Relaxed surfaces of IrNi45Te32 (Pm)

Miller indices refer to the conventional cell with roughly a = 15.1 Å, b = 7.6 Å, c = 12.2 Å, beta = 88.7°. A slab's termination, or an adsorbate's site, needn't be the most stable one. Unless it was free, the lattice is the bulk crystal's, which may come from another functional.

A (001) slab (IrNi45Te32, net moment 14.2 μB), relaxed in r2SCAN with the first 38 atoms held:
78
Lattice="7.5624 0 0 0 15.0232 0 0 0 24.0684" pbc="T T F"
Te 0 4.504 5.817
Te 3.781 4.505 5.818
Te 0 12.135 5.94
Te 0 0.947 5.965
Te 3.781 0.949 5.957
Te 3.781 12.131 5.952
Te 0 8.372 6.081
Te 3.781 8.371 6.075
Ni 1.89 2.727 6.153
Ni 5.672 2.727 6.153
Ni 0 6.397 7.601
Ni 3.781 6.4 7.598
Ni 1.886 12.191 7.591
Ni 5.676 12.191 7.591
Ni 0 14.041 7.608
Ni 3.781 14.047 7.604
Ni 1.891 4.641 7.662
Ni 5.671 4.641 7.662
Ni 1.893 8.352 7.717
Ni 5.67 8.352 7.717
Ni 0 10.298 7.66
Ni 3.781 10.291 7.665
Ni 1.892 0.871 7.787
Ni 5.67 0.871 7.787
Ni 0 2.764 7.819
Ni 3.781 2.761 7.818
Te 1.891 6.48 9.406
Te 5.672 6.48 9.406
Te 1.887 10.285 9.408
Te 5.676 10.285 9.408
Ni 0 12.164 9.423
Ni 3.781 12.172 9.408
Te 1.89 14.023 9.411
Te 5.673 14.023 9.411
Te 1.89 2.763 9.503
Te 5.673 2.763 9.503
Ni 0 4.663 9.496
Ni 3.781 4.662 9.488
Ni 1.884 10.049 12.013
Ni 5.678 10.049 12.013
Te 0 12.031 12.027
Te 3.781 12.019 11.974
Ni 1.886 2.554 12.096
Ni 5.677 2.554 12.096
Te 0 4.51 12.076
Te 3.781 4.51 12.076
Te 0 8.274 12.142
Te 3.781 8.269 12.139
Te 0 0.761 12.186
Te 3.781 0.764 12.165
Ni 1.891 4.512 13.727
Ni 5.672 4.512 13.727
Ni 1.892 12.022 13.654
Ni 5.67 12.022 13.654
Ni 3.781 13.921 13.735
Ni 0 6.437 13.79
Ni 3.781 6.439 13.791
Ni 0 10.126 13.847
Ni 3.781 10.115 13.816
Ni 0 13.919 13.785
Ni 0 2.596 13.921
Ni 3.781 2.589 13.916
Ni 1.894 0.783 14.011
Ni 5.668 0.783 14.011
Ni 1.885 8.333 13.988
Ni 5.677 8.333 13.988
Ni 0 4.555 15.388
Ni 3.781 4.55 15.39
Ni 0 12.033 15.362
Ir 3.781 12.032 15.434
Te 1.891 6.344 15.58
Te 5.671 6.344 15.58
Te 1.85 13.848 15.64
Te 5.712 13.848 15.64
Te 1.889 2.766 15.716
Te 5.673 2.766 15.716
Te 1.837 10.238 15.757
Te 5.725 10.238 15.757

A (001) slab (IrNi45Te32, net moment 14 μB), relaxed in r2SCAN with the first 40 atoms held:
78
Lattice="7.5624 0 0 0 15.0232 0 0 0 24.0684" pbc="T T F"
Te 1.835 10.21 5.816
Te 5.727 10.21 5.816
Te 1.889 2.758 5.853
Te 5.674 2.758 5.853
Te 1.852 13.833 5.926
Te 5.71 13.833 5.926
Te 1.891 6.344 6.007
Te 5.671 6.344 6.007
Ir 3.781 12.005 6.118
Ni 3.781 4.545 6.182
Ni 0 4.553 6.186
Ni 0 12.01 6.198
Ni 1.893 0.77 7.569
Ni 5.669 0.77 7.569
Ni 0 2.575 7.641
Ni 3.781 2.566 7.646
Ni 1.882 8.323 7.621
Ni 5.681 8.323 7.621
Ni 0 10.103 7.734
Ni 3.781 10.086 7.746
Ni 1.892 4.505 7.829
Ni 5.67 4.505 7.829
Ni 0 6.438 7.8
Ni 3.781 6.438 7.794
Ni 0 13.908 7.773
Ni 3.781 13.899 7.816
Ni 1.89 12.007 7.886
Ni 5.673 12.007 7.886
Te 3.781 0.743 9.39
Te 0 0.753 9.377
Ni 1.887 2.591 9.498
Ni 5.675 2.591 9.498
Te 0 4.481 9.478
Te 3.781 4.48 9.482
Te 0 8.271 9.468
Te 3.781 8.267 9.458
Te 0 12.015 9.521
Ni 1.896 10.099 9.586
Ni 5.666 10.099 9.586
Te 3.781 11.987 9.568
Ni 0 4.719 12.049
Ni 3.781 4.721 12.05
Te 1.889 2.741 12.05
Te 5.673 2.741 12.05
Te 1.889 6.499 12.164
Te 5.673 6.499 12.164
Te 1.89 10.275 12.182
Te 5.672 10.275 12.182
Ni 0 12.144 12.18
Ni 3.781 12.149 12.192
Te 1.891 14.005 12.154
Te 5.672 14.005 12.154
Ni 0 2.768 13.718
Ni 3.781 2.766 13.717
Ni 1.892 0.861 13.77
Ni 5.67 0.861 13.77
Ni 1.892 4.633 13.878
Ni 5.671 4.633 13.878
Ni 1.893 8.349 13.873
Ni 5.669 8.349 13.873
Ni 0 10.29 13.935
Ni 3.781 10.284 13.934
Ni 0 6.396 13.975
Ni 3.781 6.399 13.975
Ni 1.887 12.186 13.997
Ni 5.676 12.186 13.997
Ni 0 14.034 13.964
Ni 3.781 14.04 13.967
Ni 1.891 2.725 15.391
Ni 5.672 2.725 15.391
Te 0 8.36 15.507
Te 3.781 8.357 15.514
Te 0 0.949 15.592
Te 3.781 0.952 15.6
Te 0 12.137 15.646
Te 3.781 12.135 15.636
Te 0 4.493 15.735
Te 3.781 4.494 15.733

A (001) slab with H added as an adsorbate (HIrNi45Te32, net moment 14.8 μB), relaxed in r2SCAN with the first 38 atoms held:
79
Lattice="7.5624 0 0 0 15.0232 0 0 0 24.0684" pbc="T T F"
Te 0 4.504 5.817
Te 3.781 4.505 5.818
Te 0 12.135 5.94
Te 0 0.947 5.965
Te 3.781 0.949 5.957
Te 3.781 12.131 5.952
Te 0 8.372 6.081
Te 3.781 8.371 6.075
Ni 1.89 2.727 6.153
Ni 5.672 2.727 6.153
Ni 0 6.397 7.601
Ni 3.781 6.4 7.598
Ni 1.886 12.191 7.591
Ni 5.676 12.191 7.591
Ni 0 14.041 7.608
Ni 3.781 14.047 7.604
Ni 1.891 4.641 7.662
Ni 5.671 4.641 7.662
Ni 1.893 8.352 7.717
Ni 5.67 8.352 7.717
Ni 0 10.298 7.66
Ni 3.781 10.291 7.665
Ni 1.892 0.871 7.787
Ni 5.67 0.871 7.787
Ni 0 2.764 7.819
Ni 3.781 2.761 7.818
Te 1.891 6.48 9.406
Te 5.672 6.48 9.406
Te 1.887 10.285 9.408
Te 5.676 10.285 9.408
Ni 0 12.164 9.423
Ni 3.781 12.172 9.408
Te 1.89 14.023 9.411
Te 5.673 14.023 9.411
Te 1.89 2.763 9.503
Te 5.673 2.763 9.503
Ni 0 4.663 9.496
Ni 3.781 4.662 9.488
Ni 1.875 10.051 12.011
Ni 5.687 10.051 12.011
Te 0 12.022 12.027
Te 3.781 12.021 12.019
Ni 1.891 2.561 12.089
Ni 5.671 2.561 12.089
Te 0 4.518 12.073
Te 3.781 4.515 12.072
Te 0 8.266 12.128
Te 3.781 8.281 12.141
Te 0 0.773 12.171
Te 3.781 0.758 12.178
Ni 1.891 4.514 13.726
Ni 5.672 4.514 13.726
Ni 1.9 12.029 13.675
Ni 5.662 12.029 13.675
Ni 0 6.438 13.786
Ni 3.781 6.439 13.785
Ni 0 10.121 13.828
Ni 3.781 10.125 13.83
Ni 0 13.926 13.761
Ni 3.781 13.915 13.765
Ni 0 2.606 13.911
Ni 3.781 2.6 13.913
Ni 1.89 0.797 13.998
Ni 5.673 0.797 13.998
Ni 1.885 8.321 13.973
Ni 5.678 8.321 13.973
Ni 0 12.034 15.349
Ni 0 4.559 15.392
Ni 3.781 4.555 15.395
Ir 3.781 12.033 15.533
Te 1.891 6.343 15.582
Te 5.671 6.343 15.582
Te 1.826 13.869 15.623
Te 5.737 13.869 15.623
Te 1.888 2.772 15.717
Te 5.674 2.772 15.717
Te 1.814 10.222 15.736
Te 5.749 10.222 15.736
H 3.781 12.056 17.119

A (001) slab with S added as an adsorbate (IrNi45STe32, net moment 14 μB), relaxed in r2SCAN with the first 38 atoms held:
79
Lattice="7.5624 0 0 0 15.0232 0 0 0 24.0684" pbc="T T F"
Te 0 4.504 5.817
Te 3.781 4.505 5.818
Te 0 12.135 5.94
Te 0 0.947 5.965
Te 3.781 0.949 5.957
Te 3.781 12.131 5.952
Te 0 8.372 6.081
Te 3.781 8.371 6.075
Ni 1.89 2.727 6.153
Ni 5.672 2.727 6.153
Ni 0 6.397 7.601
Ni 3.781 6.4 7.598
Ni 1.886 12.191 7.591
Ni 5.676 12.191 7.591
Ni 0 14.041 7.608
Ni 3.781 14.047 7.604
Ni 1.891 4.641 7.662
Ni 5.671 4.641 7.662
Ni 1.893 8.352 7.717
Ni 5.67 8.352 7.717
Ni 0 10.298 7.66
Ni 3.781 10.291 7.665
Ni 1.892 0.871 7.787
Ni 5.67 0.871 7.787
Ni 0 2.764 7.819
Ni 3.781 2.761 7.818
Te 1.891 6.48 9.406
Te 5.672 6.48 9.406
Te 1.887 10.285 9.408
Te 5.676 10.285 9.408
Ni 0 12.164 9.423
Ni 3.781 12.172 9.408
Te 1.89 14.023 9.411
Te 5.673 14.023 9.411
Te 1.89 2.763 9.503
Te 5.673 2.763 9.503
Ni 0 4.663 9.496
Ni 3.781 4.662 9.488
Ni 1.9 10.075 12.036
Ni 5.737 10.079 12.011
Te 3.775 12.018 11.982
Ni 1.876 2.562 12.079
Ni 5.662 2.562 12.082
Te -0.001 4.51 12.071
Te 3.78 4.511 12.068
Te 3.802 8.262 12.129
Te 7.551 12.005 12.055
Te 7.544 0.747 12.193
Te 3.764 0.765 12.163
Te 0.029 8.292 12.154
Ni 1.892 4.5 13.727
Ni 5.672 4.503 13.727
Ni 1.852 12.017 13.695
Ni 5.657 12.065 13.684
Ni 0.006 6.424 13.784
Ni 3.798 6.424 13.786
Ni 3.819 10.112 13.762
Ni 3.74 13.92 13.752
Ni 7.517 13.906 13.815
Ni 3.772 2.598 13.905
Ni 7.549 2.6 13.906
Ni 1.929 8.266 13.922
Ni 5.698 8.264 13.927
Ni 1.875 0.814 13.985
Ni 5.645 0.802 13.991
Ni 0.054 10.119 13.957
Ni 0.001 4.543 15.394
Ni 3.783 4.544 15.399
Ir 3.72 11.993 15.443
Te 1.9 6.321 15.58
Te 5.682 6.321 15.591
Te 5.639 10.176 15.646
Ni 7.418 12.116 15.559
Te 1.831 13.882 15.575
Te 5.606 13.89 15.623
Te 1.884 2.765 15.72
Te 5.668 2.767 15.72
Te 1.844 10.187 15.806
S 0.392 11.272 17.511

A (001) slab with S added as an adsorbate (IrNi45STe32, net moment 12.5 μB), relaxed in r2SCAN with the first 38 atoms held:
79
Lattice="7.5624 0 0 0 15.0232 0 0 0 24.0684" pbc="T T F"
Te 0 4.504 5.817
Te 3.781 4.505 5.818
Te 0 12.135 5.94
Te 0 0.947 5.965
Te 3.781 0.949 5.957
Te 3.781 12.131 5.952
Te 0 8.372 6.081
Te 3.781 8.371 6.075
Ni 1.89 2.727 6.153
Ni 5.672 2.727 6.153
Ni 0 6.397 7.601
Ni 3.781 6.4 7.598
Ni 1.886 12.191 7.591
Ni 5.676 12.191 7.591
Ni 0 14.041 7.608
Ni 3.781 14.047 7.604
Ni 1.891 4.641 7.662
Ni 5.671 4.641 7.662
Ni 1.893 8.352 7.717
Ni 5.67 8.352 7.717
Ni 0 10.298 7.66
Ni 3.781 10.291 7.665
Ni 1.892 0.871 7.787
Ni 5.67 0.871 7.787
Ni 0 2.764 7.819
Ni 3.781 2.761 7.818
Te 1.891 6.48 9.406
Te 5.672 6.48 9.406
Te 1.887 10.285 9.408
Te 5.676 10.285 9.408
Ni 0 12.164 9.423
Ni 3.781 12.172 9.408
Te 1.89 14.023 9.411
Te 5.673 14.023 9.411
Te 1.89 2.763 9.503
Te 5.673 2.763 9.503
Ni 0 4.663 9.496
Ni 3.781 4.662 9.488
Te 3.781 8.296 11.931
Ni 1.877 10.013 12.019
Ni 5.686 10.013 12.019
Te 0 12.005 12.039
Te 3.781 12.002 12.002
Te 0 0.727 12.076
Te 3.781 0.747 12.106
Ni 1.852 2.513 12.057
Ni 5.711 2.513 12.057
Te 0 4.484 12.088
Te 3.781 4.599 12.119
Te 0 8.26 12.275
Ni 1.891 4.421 13.707
Ni 5.671 4.421 13.707
Ni 3.781 10.034 13.736
Ni 1.88 12.059 13.651
Ni 5.683 12.059 13.651
Ni 3.781 13.912 13.708
Ni 0 13.976 13.739
Ni 3.781 2.575 13.838
Ni 0 6.363 13.832
Ni 3.781 6.6 13.817
Ni 1.918 0.746 13.926
Ni 5.645 0.746 13.926
Ni 0 2.443 13.887
Ni 0 10.178 13.897
Ni 1.827 8.348 14.224
Ni 5.735 8.348 14.224
S 3.781 8.35 15.156
Ni 3.781 4.534 15.337
Ni 0 4.368 15.361
Ir 3.781 11.982 15.398
Ni 0 12.186 15.364
Te 1.891 13.887 15.599
Te 5.672 13.887 15.599
Te 1.912 2.675 15.659
Te 5.651 2.675 15.659
Te 1.781 6.125 15.663
Te 5.781 6.125 15.663
Te 1.693 10.435 15.915
Te 5.869 10.435 15.915

A (001) slab with S added as an adsorbate (IrNi45STe32, net moment 14 μB), relaxed in r2SCAN with the first 38 atoms held:
79
Lattice="7.5624 0 0 0 15.0232 0 0 0 24.0684" pbc="T T F"
Te 0 4.504 5.817
Te 3.781 4.505 5.818
Te 0 12.135 5.94
Te 0 0.947 5.965
Te 3.781 0.949 5.957
Te 3.781 12.131 5.952
Te 0 8.372 6.081
Te 3.781 8.371 6.075
Ni 1.89 2.727 6.153
Ni 5.672 2.727 6.153
Ni 0 6.397 7.601
Ni 3.781 6.4 7.598
Ni 1.886 12.191 7.591
Ni 5.676 12.191 7.591
Ni 0 14.041 7.608
Ni 3.781 14.047 7.604
Ni 1.891 4.641 7.662
Ni 5.671 4.641 7.662
Ni 1.893 8.352 7.717
Ni 5.67 8.352 7.717
Ni 0 10.298 7.66
Ni 3.781 10.291 7.665
Ni 1.892 0.871 7.787
Ni 5.67 0.871 7.787
Ni 0 2.764 7.819
Ni 3.781 2.761 7.818
Te 1.891 6.48 9.406
Te 5.672 6.48 9.406
Te 1.887 10.285 9.408
Te 5.676 10.285 9.408
Ni 0 12.164 9.423
Ni 3.781 12.172 9.408
Te 1.89 14.023 9.411
Te 5.673 14.023 9.411
Te 1.89 2.763 9.503
Te 5.673 2.763 9.503
Ni 0 4.663 9.496
Ni 3.781 4.662 9.488
Ni 1.869 10.078 12.023
Ni 5.694 10.078 12.023
Te 3.781 12.012 11.979
Ni 1.891 2.565 12.082
Ni 5.671 2.565 12.082
Te 0 4.513 12.072
Te 3.781 4.51 12.069
Te 0 8.291 12.146
Te 3.781 8.268 12.146
Te 0 12.007 12.058
Te 0 0.758 12.183
Te 3.781 0.76 12.167
Ni 1.892 4.502 13.728
Ni 5.67 4.502 13.728
Ni 1.894 12.049 13.686
Ni 5.668 12.049 13.686
Ni 0 6.426 13.783
Ni 3.781 6.422 13.793
Ni 3.781 10.114 13.79
Ni 0 13.916 13.797
Ni 3.781 13.919 13.762
Ni 0 2.6 13.907
Ni 3.781 2.597 13.907
Ni 1.893 8.267 13.933
Ni 5.669 8.267 13.933
Ni 0 10.123 13.923
Ni 1.895 0.81 13.987
Ni 5.668 0.81 13.987
Ni 0 4.545 15.396
Ni 3.781 4.542 15.405
Ir 3.781 11.996 15.47
Ni 0 12.127 15.508
Te 1.889 6.319 15.589
Te 5.673 6.319 15.589
Te 1.889 13.886 15.596
Te 5.673 13.886 15.596
Te 1.889 2.766 15.721
Te 5.674 2.766 15.721
Te 1.867 10.18 15.709
Te 5.696 10.18 15.709
S 0 11.176 17.47
